Relaxed point defects in Nb2O5BeLi2 (R3m)

Each is one defect in a periodic cell, named by the atoms that it adds and removes. Nearby atoms may have rearranged, and its site needn't be the most stable one. Unless it was free, the lattice is the bulk crystal's, which may come from another functional.

One O vacancy (Be12Li24Nb24O59, charge +2), loosely relaxed in r2SCAN:
119
Lattice="8.6152 4.974 0 0 9.9479 0 0 3.316 12.6947" pbc="T T T"
O 1.43 2.489 1.338
O 0.002 4.964 1.337
O 2.869 4.97 1.303
O 5.739 4.973 1.309
O 1.434 7.464 1.309
O 4.305 7.454 1.31
O 7.189 7.463 1.338
O 2.88 9.946 1.309
O 5.749 9.944 1.302
O 0.002 9.951 1.303
O 4.313 12.428 1.309
O 7.184 12.439 1.31
Be 1.892 2.224 2.781
Be 0.001 5.498 2.781
Be 6.726 7.198 2.781
Be 5.681 4.915 2.916
Be 2.878 4.976 2.892
Be 4.227 7.434 2.917
Be 1.456 7.544 2.916
Be 0.001 9.942 2.892
Be 2.936 9.89 2.916
Be 5.74 9.95 2.891
Be 4.391 12.408 2.917
Be 7.162 12.519 2.917
O 2.894 3.279 3.447
O 1.415 5.839 3.447
O 4.278 5.785 3.449
O 7.137 5.803 3.447
O 0 8.324 3.449
O 5.722 8.251 3.446
O 1.48 10.777 3.446
O 4.338 10.759 3.449
O 7.202 10.812 3.447
O 2.872 8.29 3.459
O 5.744 13.264 3.459
Li 0.002 1.509 4.928
Li 4.322 4.136 4.877
Li 1.565 4.221 4.928
Li 2.872 6.646 4.877
Li 5.709 6.611 4.916
Li 0.002 6.673 4.916
Li 1.451 9.111 4.877
Li 4.295 9.11 4.877
Li 7.052 9.194 4.928
Li 2.908 11.585 4.916
Li 5.745 11.621 4.877
Li 7.167 14.086 4.877
O 1.427 2.492 6.048
O 0.001 4.963 6.049
O 7.19 7.466 6.049
O 2.885 4.98 6.079
O 5.743 4.971 6.084
O 1.439 7.463 6.084
O 4.305 7.46 6.084
O 0.002 9.934 6.079
O 2.874 9.945 6.084
O 5.733 9.954 6.079
O 4.312 12.435 6.084
O 7.179 12.438 6.084
Nb 0.003 3.315 7.427
Nb 1.436 5.802 7.441
Nb 4.31 5.803 7.45
Nb 5.746 8.288 7.441
Nb 1.439 10.778 7.441
Nb 7.182 10.776 7.441
Nb 2.872 13.262 7.441
Nb 5.746 13.263 7.45
Nb 7.181 15.751 7.442
Nb 0.002 8.288 7.45
Nb 2.874 8.289 7.45
Nb 4.308 10.777 7.45
O 0.001 4.97 8.783
O 2.869 4.972 8.789
O 1.436 7.458 8.792
O 4.311 7.461 8.791
O 7.184 7.463 8.782
O 2.871 9.949 8.791
O 5.748 9.946 8.789
O 0.002 9.952 8.789
O 1.433 12.437 8.782
O 4.307 12.435 8.791
O 7.182 12.432 8.792
O 5.746 14.924 8.792
Li 1.434 4.144 10.056
Li 0.002 6.63 10.063
Li 2.87 6.63 10.061
Li 5.746 6.632 10.058
Li 1.436 9.118 10.061
Li 4.307 9.115 10.059
Li 7.183 9.119 10.056
Li 0.001 11.611 10.054
Li 2.872 11.605 10.058
Li 5.748 11.604 10.061
Li 4.31 14.089 10.059
Li 7.182 14.092 10.061
O 0.001 3.321 11.328
O 1.435 5.803 11.332
O 4.311 5.8 11.325
O 0.002 8.286 11.333
O 2.868 8.286 11.329
O 5.744 8.289 11.325
O 1.437 10.777 11.324
O 4.307 10.774 11.324
O 7.184 10.777 11.332
O 2.875 13.262 11.325
O 5.75 13.26 11.329
O 7.181 15.752 11.324
Nb 0.002 4.974 12.682
Nb 2.878 4.971 12.666
Nb 1.438 7.457 12.683
Nb 4.308 7.457 12.672
Nb 7.179 7.46 12.672
Nb 2.871 9.949 12.672
Nb 5.737 9.946 12.666
Nb 0 9.956 12.666
Nb 1.438 12.435 12.672
Nb 4.31 12.429 12.673
Nb 7.181 12.433 12.683
Nb 5.749 14.923 12.672

One O vacancy (Be12Li24Nb24O59, charge -2), loosely relaxed in r2SCAN:
119
Lattice="8.6152 4.974 0 0 9.9479 0 0 3.316 12.6947" pbc="T T T"
O 1.436 2.486 1.31
O 0.001 4.975 1.307
O 2.872 4.972 1.31
O 5.746 4.972 1.311
O 1.435 7.458 1.307
O 4.307 7.461 1.309
O 7.181 7.462 1.31
O 0.001 9.945 1.31
O 2.871 9.945 1.309
O 5.745 9.949 1.308
O 4.309 12.433 1.31
O 7.182 12.433 1.306
Be 1.435 2.489 2.935
Be 0.001 4.978 2.932
Be 2.87 4.973 2.933
Be 5.743 4.972 2.937
Be 1.433 7.46 2.933
Be 4.305 7.461 2.932
Be 7.18 7.465 2.936
Be 0 9.949 2.935
Be 2.869 9.949 2.934
Be 5.743 9.95 2.932
Be 4.307 12.432 2.934
Be 7.179 12.434 2.932
O 0 3.322 3.445
O 2.871 3.316 3.45
O 1.434 5.804 3.447
O 4.302 5.804 3.444
O 7.18 5.804 3.45
O 2.868 8.29 3.445
O 5.739 8.295 3.443
O 1.434 10.778 3.449
O 4.307 10.778 3.447
O 7.178 10.779 3.448
O 5.741 13.261 3.444
O 8.614 13.264 3.449
Li 0.005 1.653 4.892
Li 1.416 4.137 4.886
Li 4.298 4.141 4.872
Li 2.864 6.629 4.871
Li 5.748 6.63 4.876
Li 1.434 9.112 4.887
Li 4.311 9.127 4.869
Li 7.183 9.13 4.876
Li 2.854 11.606 4.896
Li 5.746 11.626 4.882
Li 8.607 11.626 4.902
Li 7.187 14.083 4.89
O 5.693 4.969 6.016
O 4.309 7.461 6.05
O 7.161 7.504 6.019
O 1.418 2.493 6.058
O 2.854 4.965 6.07
O 1.448 7.441 6.057
O 0.017 9.935 6.072
O 2.903 9.948 6.054
O 8.605 9.943 6.077
O 5.748 9.968 6.069
O 4.305 12.446 6.075
O 7.163 12.448 6.058
Nb 4.298 5.805 7.437
Nb 8.593 8.227 7.439
Nb 2.895 8.28 7.437
Nb 5.739 8.296 7.436
Nb 4.33 10.791 7.45
Nb 7.196 10.787 7.449
Nb 2.869 13.246 7.447
Nb 5.777 13.31 7.435
Nb 7.149 15.762 7.397
Nb 1.431 5.781 7.453
Nb 0.057 8.309 7.486
Nb 1.459 10.708 7.475
O 2.87 4.962 8.818
O 1.469 7.446 8.84
O 4.313 7.459 8.819
O 7.151 7.455 8.827
O 2.906 9.929 8.837
O 8.611 9.919 8.812
O 5.754 9.955 8.819
O 1.444 12.398 8.832
O 7.206 12.447 8.835
O 4.327 12.452 8.812
O 5.729 14.944 8.826
Li 1.434 4.133 10.025
Li 0.005 6.639 10.035
Li 2.882 6.624 10.03
Li 5.754 6.626 10.017
Li 1.53 9.074 10.024
Li 4.328 9.116 10.029
Li 7.176 9.116 10.024
Li 2.871 11.6 10.027
Li 5.755 11.615 10.024
Li 4.303 14.098 10.022
Li 7.107 14.083 10.013
Li 8.594 16.631 10.017
O 1.437 5.799 11.334
O 4.307 5.801 11.335
O 0.004 8.291 11.324
O 2.881 8.283 11.338
O 5.745 8.29 11.335
O 8.614 8.293 11.333
O 1.435 10.77 11.322
O 4.311 10.776 11.334
O 7.181 10.776 11.334
O 2.872 13.262 11.333
O 5.74 13.262 11.332
O 7.183 15.748 11.321
Nb -0.001 4.973 12.682
Nb 2.872 4.973 12.682
Nb 1.435 7.459 12.68
Nb 4.311 7.46 12.683
Nb 7.18 7.459 12.679
Nb 0.001 9.946 12.674
Nb 2.872 9.947 12.679
Nb 5.744 9.947 12.683
Nb 1.434 12.432 12.678
Nb 4.307 12.435 12.681
Nb 7.18 12.434 12.678
Nb 5.746 14.921 12.678

One O vacancy (Be12Li24Nb24O59, charge +1, atomic moments summing to 0.4 μB), loosely relaxed in r2SCAN:
119
Lattice="8.6152 4.974 0 0 9.9479 0 0 3.316 12.6947" pbc="T T T"
O 1.438 2.485 1.325
O 0.002 4.972 1.326
O 2.87 4.971 1.304
O 5.737 4.97 1.303
O 1.436 7.468 1.304
O 4.304 7.454 1.304
O 7.182 7.46 1.326
O 2.882 9.944 1.304
O 5.749 9.944 1.304
O 0.002 9.951 1.304
O 4.315 12.428 1.304
O 7.182 12.441 1.304
Be 1.731 2.316 2.853
Be 5.7 4.935 2.915
Be 2.878 4.976 2.902
Be 0.001 5.314 2.853
Be 6.885 7.29 2.853
Be 4.253 7.441 2.916
Be 1.448 7.517 2.915
Be 0.001 9.941 2.902
Be 2.917 9.909 2.915
Be 5.74 9.95 2.902
Be 4.364 12.414 2.915
Be 7.169 12.492 2.916
O 2.905 3.285 3.449
O 1.426 5.846 3.449
O 7.137 5.789 3.449
O 5.711 8.258 3.449
O 1.48 10.763 3.449
O 7.191 10.82 3.449
O 4.282 5.788 3.451
O 0 8.319 3.451
O 2.872 8.289 3.453
O 4.335 10.761 3.451
O 5.745 13.264 3.453
Li 0.001 1.591 4.873
Li 4.31 4.135 4.857
Li 1.494 4.179 4.873
Li 2.865 6.637 4.857
Li 5.716 6.615 4.892
Li 0.001 6.664 4.892
Li 1.446 9.122 4.857
Li 4.307 9.109 4.857
Li 7.123 9.153 4.874
Li 2.901 11.589 4.892
Li 5.752 11.611 4.857
Li 7.171 14.096 4.857
O 1.436 2.487 6.073
O 0.001 4.973 6.073
O 2.873 4.974 6.079
O 5.742 4.972 6.084
O 1.437 7.464 6.084
O 4.306 7.459 6.085
O 7.181 7.461 6.073
O 0.001 9.947 6.079
O 2.875 9.946 6.084
O 5.744 9.948 6.079
O 4.312 12.433 6.084
O 7.18 12.438 6.084
Nb 0.001 3.316 7.44
Nb 1.436 5.802 7.442
Nb 4.308 5.801 7.445
Nb 0.002 8.29 7.446
Nb 2.873 8.29 7.445
Nb 5.746 8.289 7.442
Nb 1.438 10.778 7.442
Nb 4.311 10.776 7.445
Nb 7.183 10.776 7.442
Nb 2.872 13.262 7.442
Nb 5.745 13.263 7.445
Nb 7.181 15.751 7.442
O 0.001 4.973 8.789
O 2.87 4.973 8.791
O 1.436 7.461 8.792
O 4.309 7.46 8.792
O 7.181 7.462 8.789
O 0.001 9.95 8.791
O 2.873 9.948 8.792
O 5.747 9.947 8.791
O 1.436 12.436 8.789
O 4.308 12.435 8.792
O 7.181 12.435 8.792
O 5.744 14.922 8.792
Li 1.434 4.145 10.064
Li 0.002 6.632 10.07
Li 2.87 6.631 10.066
Li 5.745 6.63 10.063
Li 1.436 9.117 10.066
Li 4.308 9.116 10.064
Li 7.183 9.119 10.064
Li 0.001 11.609 10.062
Li 2.874 11.605 10.063
Li 5.748 11.605 10.066
Li 4.31 14.09 10.064
Li 7.181 14.091 10.066
O 0.002 3.321 11.326
O 1.436 5.803 11.331
O 4.31 5.8 11.322
O 0.002 8.287 11.331
O 2.868 8.286 11.327
O 5.743 8.289 11.322
O 1.436 10.778 11.322
O 4.309 10.773 11.322
O 7.183 10.777 11.33
O 2.875 13.262 11.322
O 5.751 13.259 11.327
O 7.182 15.751 11.322
Nb 0.001 4.975 12.684
Nb 1.436 7.459 12.685
Nb 4.306 7.456 12.673
Nb 7.179 7.463 12.673
Nb 2.87 9.948 12.673
Nb 5.742 9.945 12.672
Nb 0.002 9.953 12.672
Nb 1.438 12.437 12.673
Nb 4.311 12.431 12.673
Nb 7.183 12.432 12.685
Nb 2.878 14.918 12.673
Nb 5.747 14.921 12.673

One O vacancy (Be12Li24Nb24O59, charge -1, atomic moments summing to 0.9 μB), loosely relaxed in r2SCAN:
119
Lattice="8.6152 4.974 0 0 9.9479 0 0 3.316 12.6947" pbc="T T T"
O 1.437 2.486 1.308
O 0.001 4.975 1.306
O 2.872 4.972 1.308
O 5.746 4.972 1.309
O 1.435 7.459 1.306
O 4.308 7.46 1.308
O 7.181 7.461 1.308
O 0.001 9.945 1.308
O 2.872 9.946 1.308
O 5.745 9.948 1.307
O 4.309 12.433 1.308
O 7.182 12.433 1.305
Be 1.436 2.488 2.93
Be 0.001 4.976 2.928
Be 2.871 4.973 2.93
Be 5.744 4.972 2.931
Be 1.435 7.46 2.928
Be 4.307 7.461 2.929
Be 7.181 7.463 2.931
Be -0.001 9.949 2.93
Be 2.871 9.948 2.93
Be 5.744 9.949 2.929
Be 4.307 12.433 2.93
Be 7.179 12.434 2.928
O 0.001 3.32 3.451
O 2.871 3.316 3.455
O 1.435 5.803 3.453
O 4.305 5.803 3.452
O 7.179 5.804 3.453
O 2.871 8.29 3.451
O 5.742 8.293 3.452
O 1.436 10.778 3.453
O 4.307 10.777 3.454
O 7.179 10.778 3.454
O 5.742 13.262 3.45
O 8.614 13.263 3.452
Li 0.006 1.655 4.866
Li 1.426 4.14 4.864
Li 4.305 4.141 4.857
Li 2.867 6.631 4.855
Li 5.748 6.63 4.859
Li 1.433 9.118 4.861
Li 4.307 9.123 4.854
Li 7.183 9.123 4.858
Li 2.861 11.605 4.87
Li 5.745 11.616 4.862
Li 8.61 11.616 4.871
Li 7.185 14.087 4.866
O 5.714 4.962 6.049
O 7.176 7.492 6.049
O 1.424 2.493 6.074
O 2.863 4.968 6.081
O 1.444 7.451 6.07
O 4.308 7.461 6.071
O 0.009 9.942 6.07
O 2.886 9.946 6.069
O 8.611 9.946 6.088
O 5.746 9.959 6.081
O 4.307 12.439 6.087
O 7.167 12.442 6.074
Nb 1.437 5.793 7.449
Nb 4.307 5.803 7.441
Nb 2.882 8.285 7.442
Nb 5.743 8.29 7.44
Nb 8.607 8.261 7.445
Nb 4.317 10.781 7.448
Nb 7.188 10.785 7.447
Nb 2.87 13.251 7.446
Nb 5.761 13.285 7.444
Nb 7.162 15.757 7.41
Nb 0.036 8.301 7.46
Nb 1.445 10.736 7.457
O -0.001 4.96 8.805
O 2.872 4.966 8.81
O 1.453 7.457 8.821
O 4.31 7.46 8.807
O 7.168 7.453 8.811
O 2.884 9.936 8.819
O 5.75 9.951 8.809
O 1.436 12.405 8.813
O 4.318 12.442 8.805
O 7.201 12.45 8.814
O 5.741 14.934 8.811
Li 1.437 4.143 10.045
Li 0.003 6.64 10.049
Li 2.881 6.622 10.048
Li 5.753 6.627 10.038
Li 4.322 9.116 10.047
Li 7.176 9.123 10.044
Li 2.867 11.6 10.047
Li 5.746 11.606 10.046
Li 4.301 14.094 10.044
Li 1.52 9.073 10.052
Li 7.107 14.07 10.05
Li 8.6 16.651 10.051
O 0.001 3.319 11.33
O 1.438 5.8 11.331
O 4.309 5.8 11.332
O 0.003 8.293 11.32
O 2.881 8.284 11.334
O 5.746 8.289 11.332
O 1.434 10.771 11.32
O 4.31 10.775 11.331
O 7.181 10.776 11.331
O 2.872 13.261 11.33
O 5.74 13.26 11.33
O 7.185 15.747 11.319
Nb 0.001 4.973 12.681
Nb 2.873 4.972 12.681
Nb 1.437 7.46 12.68
Nb 4.31 7.459 12.682
Nb 7.18 7.459 12.679
Nb 0.001 9.946 12.675
Nb 2.872 9.946 12.68
Nb 5.745 9.946 12.682
Nb 1.436 12.433 12.679
Nb 4.308 12.433 12.681
Nb 7.18 12.434 12.679
Nb 5.745 14.92 12.679

One interstitial Li atom (Be12Li25Nb24O60, charge +1), loosely relaxed in r2SCAN:
121
Lattice="8.6152 4.974 0 0 9.9479 0 0 3.316 12.6947" pbc="T T T"
O 1.436 2.489 1.287
O 0.002 4.973 1.287
O 2.862 4.968 1.316
O 5.757 4.968 1.317
O 1.444 7.458 1.285
O 4.31 7.476 1.318
O 7.175 7.458 1.285
O 0.001 9.947 1.286
O 5.743 9.95 1.287
O 2.874 9.95 1.286
O 4.309 12.443 1.285
O 7.183 12.436 1.286
Li 4.31 5.805 1.853
Be 1.413 2.468 2.908
Be 1.429 7.465 2.906
Be 7.188 7.465 2.906
Be 0.03 9.939 2.908
Be 8.588 9.938 2.908
Be 2.866 9.982 2.908
Be 5.751 9.981 2.908
Be 4.308 12.427 2.907
Be 7.204 12.415 2.908
Be 2.722 4.885 2.994
Be 5.898 4.883 2.992
Be 4.308 7.654 2.985
O 0.018 8.281 3.436
O 8.598 8.282 3.436
O 1.436 10.779 3.435
O 4.308 10.798 3.435
O 7.18 10.778 3.435
O 2.842 3.302 3.453
O 1.411 5.785 3.452
O 4.306 5.793 3.548
O 7.205 5.785 3.452
O 2.876 8.325 3.452
O 5.739 8.325 3.452
O 5.775 13.249 3.452
Li 0.01 6.618 4.837
Li 2.888 6.624 4.849
Li 5.728 6.624 4.848
Li 8.606 6.618 4.837
Li 1.454 9.12 4.837
Li 7.163 9.12 4.837
Li 2.864 11.623 4.837
Li 5.753 11.623 4.837
Li 1.38 4.114 4.879
Li 4.308 4.161 4.85
Li 4.308 9.185 4.88
Li 7.237 14.062 4.879
O 1.432 2.486 6.072
O 2.867 4.972 6.074
O 5.749 4.972 6.073
O 1.439 7.461 6.07
O 4.308 7.468 6.073
O 7.177 7.461 6.07
O 0.005 9.946 6.072
O 8.611 9.946 6.072
O 2.873 9.954 6.072
O 5.744 9.955 6.073
O 4.308 12.44 6.07
O 7.185 12.434 6.072
Nb 0 3.315 7.432
Nb 1.436 5.804 7.43
Nb 4.309 5.804 7.429
Nb 0.002 8.288 7.432
Nb 2.874 8.29 7.429
Nb 5.744 8.289 7.429
Nb 1.438 10.779 7.431
Nb 4.308 10.781 7.431
Nb 7.181 10.779 7.431
Nb 2.872 13.264 7.43
Nb 5.745 13.265 7.43
Nb 7.18 15.751 7.43
O 0 4.975 8.78
O 2.871 4.975 8.779
O 1.436 7.461 8.781
O 4.308 7.462 8.779
O 7.18 7.461 8.78
O 0.001 9.949 8.78
O 2.872 9.95 8.78
O 5.745 9.95 8.779
O 1.436 12.437 8.78
O 4.308 12.439 8.781
O 7.18 12.436 8.781
O 5.745 14.923 8.779
Li 1.436 4.146 10.039
Li 0 6.632 10.038
Li 2.867 6.629 10.03
Li 5.75 6.63 10.03
Li 1.431 9.116 10.031
Li 4.308 9.12 10.026
Li 7.185 9.116 10.031
Li 0.001 11.606 10.038
Li 2.873 11.614 10.031
Li 5.744 11.614 10.031
Li 4.308 14.095 10.036
Li 7.181 14.094 10.039
O 0.001 3.317 11.313
O 1.438 5.805 11.312
O 4.309 5.794 11.3
O 0.002 8.291 11.313
O 2.869 8.288 11.295
O 5.749 8.288 11.296
O 1.429 10.783 11.301
O 4.309 10.782 11.296
O 7.19 10.783 11.302
O 2.873 13.265 11.312
O 5.744 13.264 11.312
O 7.181 15.752 11.313
Nb 4.309 7.442 12.63
Nb 2.855 9.96 12.63
Nb 5.763 9.96 12.63
Nb 0.005 4.977 12.66
Nb 2.874 4.975 12.66
Nb 1.435 7.461 12.658
Nb 7.182 7.46 12.658
Nb 0 9.951 12.661
Nb 1.435 12.437 12.66
Nb 4.308 12.44 12.658
Nb 7.182 12.438 12.66
Nb 5.744 14.921 12.66

One interstitial Be atom (Be13Li24Nb24O60, charge +2), loosely relaxed in r2SCAN:
121
Lattice="8.6152 4.974 0 0 9.9479 0 0 3.316 12.6947" pbc="T T T"
O 1.442 2.495 1.288
O 0.009 4.976 1.287
O 1.448 7.455 1.28
O 7.17 7.455 1.28
O 2.877 9.942 1.287
O 5.74 9.941 1.288
O 4.309 12.448 1.28
O 7.176 12.441 1.287
O 8.609 14.924 1.286
O 2.961 5.025 1.36
O 5.658 5.024 1.362
O 4.309 7.359 1.363
Be 4.31 5.802 1.899
Be 1.404 2.46 2.914
Be 1.423 7.469 2.905
Be 7.194 7.469 2.905
Be 0.041 9.935 2.912
Be 8.576 9.934 2.912
Be 2.863 9.994 2.913
Be 5.753 9.993 2.913
Be 4.309 12.419 2.905
Be 7.213 12.407 2.913
Be 2.667 4.853 3.016
Be 5.953 4.851 3.014
Be 4.308 7.718 3.007
O 4.306 5.791 3.438
O 0.022 8.279 3.43
O 8.594 8.279 3.431
O 1.436 10.778 3.431
O 4.308 10.802 3.431
O 7.18 10.778 3.431
O 2.836 3.301 3.453
O 1.407 5.781 3.452
O 7.21 5.781 3.451
O 2.877 8.331 3.451
O 5.738 8.33 3.452
O 5.78 13.247 3.452
Li 1.362 4.103 4.907
Li 4.308 4.118 4.878
Li 0.005 6.615 4.853
Li 2.847 6.648 4.878
Li 5.769 6.648 4.877
Li 8.611 6.615 4.853
Li 1.453 9.126 4.853
Li 7.163 9.125 4.853
Li 4.308 9.207 4.909
Li 2.859 11.621 4.853
Li 5.757 11.62 4.853
Li 7.255 14.051 4.907
O 1.431 2.485 6.073
O 2.87 4.974 6.061
O 5.747 4.974 6.06
O 1.437 7.463 6.069
O 4.308 7.465 6.059
O 7.18 7.462 6.069
O 0.007 9.947 6.074
O 8.609 9.946 6.073
O 2.872 9.956 6.073
O 5.745 9.957 6.074
O 4.308 12.437 6.069
O 7.186 12.433 6.073
Nb 0 3.314 7.432
Nb 1.436 5.803 7.427
Nb 4.31 5.806 7.422
Nb 0.003 8.287 7.432
Nb 2.875 8.291 7.426
Nb 5.742 8.289 7.426
Nb 1.438 10.78 7.432
Nb 4.308 10.783 7.432
Nb 7.182 10.78 7.432
Nb 2.871 13.264 7.427
Nb 5.747 13.266 7.427
Nb 7.179 15.751 7.427
O 0.002 4.974 8.782
O 2.873 4.976 8.776
O 1.439 7.46 8.779
O 4.308 7.46 8.775
O 7.178 7.46 8.779
O -0.001 9.948 8.781
O 2.872 9.95 8.78
O 5.744 9.95 8.779
O 1.436 12.439 8.783
O 4.308 12.443 8.779
O 7.181 12.439 8.783
O 5.744 14.924 8.777
Li 1.437 4.147 10.025
Li 0.003 6.633 10.026
Li 2.863 6.629 10.012
Li 5.754 6.629 10.011
Li 1.429 9.112 10.014
Li 4.308 9.12 10.001
Li 7.187 9.113 10.014
Li 2.875 11.62 10.014
Li 5.742 11.62 10.015
Li 4.308 14.094 10.023
Li 7.18 14.094 10.025
Li 8.614 16.581 10.026
O 1.442 5.81 11.325
O 4.309 5.784 11.301
O 0.008 8.291 11.326
O 2.866 8.287 11.288
O 5.753 8.286 11.287
O 8.61 8.291 11.328
O 1.421 10.787 11.303
O 4.31 10.786 11.287
O 7.197 10.787 11.303
O 2.876 13.259 11.326
O 5.741 13.257 11.326
O 7.177 15.757 11.327
Nb 4.31 7.434 12.606
Nb 2.85 9.964 12.606
Nb 5.768 9.962 12.606
Nb 0.007 4.981 12.663
Nb 2.872 4.971 12.663
Nb 1.443 7.464 12.666
Nb 7.174 7.464 12.666
Nb 1.432 12.437 12.663
Nb 4.307 12.427 12.665
Nb 7.186 12.439 12.663
Nb 5.745 14.918 12.663
Nb 8.611 14.927 12.663

One interstitial Be atom (Be13Li24Nb24O60, charge -2), loosely relaxed in r2SCAN:
121
Lattice="8.6152 4.974 0 0 9.9479 0 0 3.316 12.6947" pbc="T T T"
Nb 1.432 4.148 -0.001
Nb 4.307 4.145 0.003
Nb 7.172 4.144 -0.001
Nb 5.739 6.633 -0.001
O 1.434 2.484 1.319
O 2.871 4.978 1.334
O 5.737 4.979 1.336
O 1.424 7.468 1.305
O 4.304 7.461 1.332
O 7.186 7.469 1.305
O 0.002 9.952 1.313
O 2.863 9.952 1.316
O 5.745 9.95 1.318
O 8.61 9.953 1.32
O 4.304 12.425 1.311
O 7.179 12.43 1.318
Be 1.442 2.483 2.936
Be 5.783 4.949 2.941
Be 2.821 4.952 2.936
Be 1.38 7.492 2.891
Be 4.3 7.522 2.935
Be 7.226 7.488 2.891
Be 2.857 9.948 2.933
Be 5.751 9.943 2.935
Be 8.61 9.959 2.936
Be 4.307 12.38 2.896
Be 7.166 12.43 2.933
Be 8.611 14.936 2.93
O 0.009 3.325 3.449
O 2.875 3.298 3.448
O 1.415 5.822 3.441
O 7.193 5.826 3.43
O 2.844 8.301 3.435
O 5.761 8.296 3.439
O 4.303 10.764 3.45
O 5.732 13.239 3.434
O 8.597 13.275 3.438
O 4.281 5.806 3.499
O 1.432 10.782 3.463
O 7.173 10.777 3.466
Li 6.123 6.845 4.792
Li 2.5 6.863 4.781
Li 4.329 13.657 4.795
Li 0.068 1.67 4.917
Li 1.454 4.165 4.912
Li 4.298 9.097 4.912
Li 1.381 9.17 4.907
Li 7.226 9.165 4.919
Li 2.853 11.542 4.914
Li 5.771 11.534 4.919
Li 8.547 11.629 4.906
Li 7.16 14.101 4.907
Be 4.304 5.808 5.124
O 5.591 5.064 5.732
O 3.017 5.065 5.847
O 4.314 7.296 5.794
O 1.372 7.506 6.037
O 1.483 2.503 6.075
O 0.034 5.006 6.056
O 7.249 7.475 6.074
O 2.859 9.91 6.062
O 5.747 9.9 6.079
O 4.327 12.363 6.079
O 7.163 12.448 6.053
O 8.592 14.925 6.05
Nb 0.054 3.344 7.459
Nb 4.379 5.817 7.507
Nb 1.472 5.859 7.461
Nb 2.851 8.244 7.473
Nb 5.735 8.214 7.457
Nb 4.305 10.718 7.464
Nb 1.444 10.774 7.461
Nb 7.193 10.759 7.458
Nb 2.937 13.299 7.455
Nb 5.765 13.281 7.466
Nb 8.608 13.265 7.469
Nb 7.168 15.709 7.457
O 0.009 4.995 8.842
O 7.185 7.473 8.84
O 5.734 9.925 8.823
O 4.299 12.421 8.838
O 1.457 12.453 8.821
O 2.867 4.984 8.88
O 1.416 7.476 8.884
O 4.298 7.484 8.92
O 2.852 9.944 8.851
O 0.003 9.964 8.853
O 7.167 12.418 8.853
O 5.775 14.902 8.939
Li 1.452 4.166 10.024
Li 0 6.635 10.036
Li 2.883 6.631 10.042
Li 5.741 6.63 10.046
Li 1.435 9.122 10.04
Li 4.3 9.104 10.041
Li 7.169 9.115 10.023
Li 2.867 11.613 10.026
Li 5.735 11.607 10.025
Li 4.312 14.102 10.038
Li 7.177 14.095 10.046
Li 8.601 16.589 10.021
O 1.436 5.807 11.348
O 0.001 8.292 11.346
O 8.61 8.291 11.341
O 1.436 10.778 11.342
O 7.173 10.776 11.344
O 2.871 13.263 11.344
O 7.18 15.756 11.349
O 4.305 5.806 11.355
O 2.871 8.293 11.359
O 5.741 8.294 11.357
O 4.306 10.775 11.35
O 5.74 13.26 11.351
Nb 0 4.979 12.682
Nb 2.868 4.975 12.685
Nb 2.867 9.952 12.693
Nb 1.433 12.437 12.68
Nb 4.301 12.437 12.692
Nb 7.181 12.44 12.684
Nb 5.741 14.926 12.686
Nb 8.612 14.924 12.683
